Relaxed surfaces of Hf3AlC (Cmcm)

Miller indices refer to the conventional cell with roughly a = 3.4 Å, b = 11.5 Å, c = 9.0 Å. A slab's termination, or an adsorbate's site, needn't be the most stable one. Unless it was free, the lattice is the bulk crystal's, which may come from another functional.

A (011) slab (6 Al, 6 C and 18 Hf atoms), relaxed in RPBE:
30
Lattice="3.3793 0 0 0 14.7388 0 0 0 25.1566" pbc="T T F"
Hf 0 13.673 7.702
Hf 1.69 11.097 7.872
Hf 0 3.1 8.487
C 1.69 4.495 8.871
Al 1.69 0.827 9.026
Al 1.69 8.321 8.957
C 0 11.947 9.085
Hf 0 5.921 9.542
Hf 1.69 12.881 10.317
Hf 0 10.174 10.544
Hf 1.69 3.528 11.077
Hf 0 0.787 11.381
Hf 1.69 7.728 11.879
Al 0 5.43 12.478
C 1.69 1.752 12.578
C 0 9.122 12.578
Al 0 12.814 12.679
Hf 1.69 10.516 13.277
Hf 0 2.718 13.776
Hf 1.69 14.716 14.079
Hf 0 8.07 14.612
Hf 1.69 5.363 14.839
Hf 0 12.323 15.615
Al 1.69 2.678 16.13
C 0 6.297 16.071
Al 1.69 9.922 16.2
C 1.69 13.749 16.286
Hf 0 0.405 16.67
Hf 1.69 7.147 17.284
Hf 0 4.571 17.454

A (011) slab with H added as an adsorbate (12 Al, 12 C, 1 H and 36 Hf atoms), relaxed in RPBE with the first 34 atoms held:
61
Lattice="6.7587 0 0 0 14.7388 0 0 0 25.1566" pbc="T T F"
Hf 0 13.673 6.452
Hf 3.379 13.673 6.452
Hf 1.69 11.097 6.622
Hf 5.069 11.097 6.622
Hf 0 3.1 7.237
Hf 3.379 3.1 7.237
C 1.69 4.495 7.621
C 5.069 4.495 7.621
Al 1.69 8.321 7.707
Al 5.069 8.321 7.707
Al 1.69 0.827 7.776
Al 5.069 0.827 7.776
C 0 11.947 7.835
C 3.379 11.947 7.835
Hf 0 5.921 8.292
Hf 3.379 5.921 8.292
Hf 1.69 12.881 9.067
Hf 5.069 12.881 9.067
Hf 0 10.174 9.294
Hf 3.379 10.174 9.294
Hf 1.69 3.528 9.827
Hf 5.069 3.528 9.827
Hf 0 0.787 10.131
Hf 3.379 0.787 10.131
Hf 1.69 7.728 10.629
Hf 5.069 7.728 10.629
Al 0 5.43 11.228
Al 3.379 5.43 11.228
C 1.69 1.752 11.328
C 5.069 1.752 11.328
C 0 9.122 11.328
C 3.379 9.122 11.328
Al 0 12.814 11.429
Al 3.379 12.814 11.429
Hf 1.692 10.515 12.031
Hf 5.067 10.515 12.031
Hf 0 2.72 12.517
Hf 3.379 2.711 12.543
Hf 1.69 14.715 12.831
Hf 5.069 14.715 12.831
Hf 0 8.087 13.372
Hf 3.379 8.071 13.362
Hf 1.689 5.37 13.59
Hf 5.07 5.37 13.59
Hf 0 12.315 14.361
Hf 3.379 12.324 14.364
C 0 6.299 14.785
C 3.379 6.317 14.844
Al 1.661 2.679 14.886
Al 5.098 2.679 14.886
Al 1.716 9.92 14.947
Al 5.043 9.92 14.947
C 1.689 13.748 15.035
C 5.07 13.748 15.035
Hf 0 0.394 15.426
Hf 3.379 0.414 15.413
Hf 1.659 7.14 16.044
Hf 5.1 7.14 16.044
Hf 3.379 4.549 16.169
Hf 0 4.616 16.215
H 0 6.534 17.329

A (011) slab with H added as an adsorbate (12 Al, 12 C, 1 H and 36 Hf atoms), relaxed in RPBE with the first 34 atoms held:
61
Lattice="6.7587 0 0 0 14.7388 0 0 0 25.1566" pbc="T T F"
Hf 0 13.673 6.452
Hf 3.379 13.673 6.452
Hf 1.69 11.097 6.622
Hf 5.069 11.097 6.622
Hf 0 3.1 7.237
Hf 3.379 3.1 7.237
C 1.69 4.495 7.621
C 5.069 4.495 7.621
Al 1.69 8.321 7.707
Al 5.069 8.321 7.707
Al 1.69 0.827 7.776
Al 5.069 0.827 7.776
C 0 11.947 7.835
C 3.379 11.947 7.835
Hf 0 5.921 8.292
Hf 3.379 5.921 8.292
Hf 1.69 12.881 9.067
Hf 5.069 12.881 9.067
Hf 0 10.174 9.294
Hf 3.379 10.174 9.294
Hf 1.69 3.528 9.827
Hf 5.069 3.528 9.827
Hf 0 0.787 10.131
Hf 3.379 0.787 10.131
Hf 1.69 7.728 10.629
Hf 5.069 7.728 10.629
Al 0 5.43 11.228
Al 3.379 5.43 11.228
C 1.69 1.752 11.328
C 5.069 1.752 11.328
C 0 9.122 11.328
C 3.379 9.122 11.328
Al 0 12.814 11.429
Al 3.379 12.814 11.429
Hf 1.69 10.514 12.028
Hf 5.069 10.512 12.029
Hf 0.003 2.719 12.525
Hf 3.376 2.719 12.525
Hf 1.69 14.715 12.835
Hf 5.069 14.723 12.837
Hf 0.011 8.068 13.374
Hf 3.367 8.067 13.373
Hf 1.69 5.351 13.59
Hf 5.069 5.357 13.598
Hf 3.38 12.325 14.36
Hf 6.758 12.325 14.36
C 0 6.29 14.836
C 3.38 6.291 14.835
Al 1.69 2.669 14.872
Al 5.069 2.654 14.862
Al 5.067 9.934 14.94
Al 1.691 9.938 14.954
C 1.689 13.743 15.041
C 5.069 13.747 15.039
Hf 0.002 0.4 15.428
Hf 3.377 0.4 15.429
Hf 5.069 7.145 16.018
Hf 1.69 7.181 15.993
Hf 3.39 4.531 16.182
Hf 6.748 4.531 16.183
H 1.689 5.413 17.151
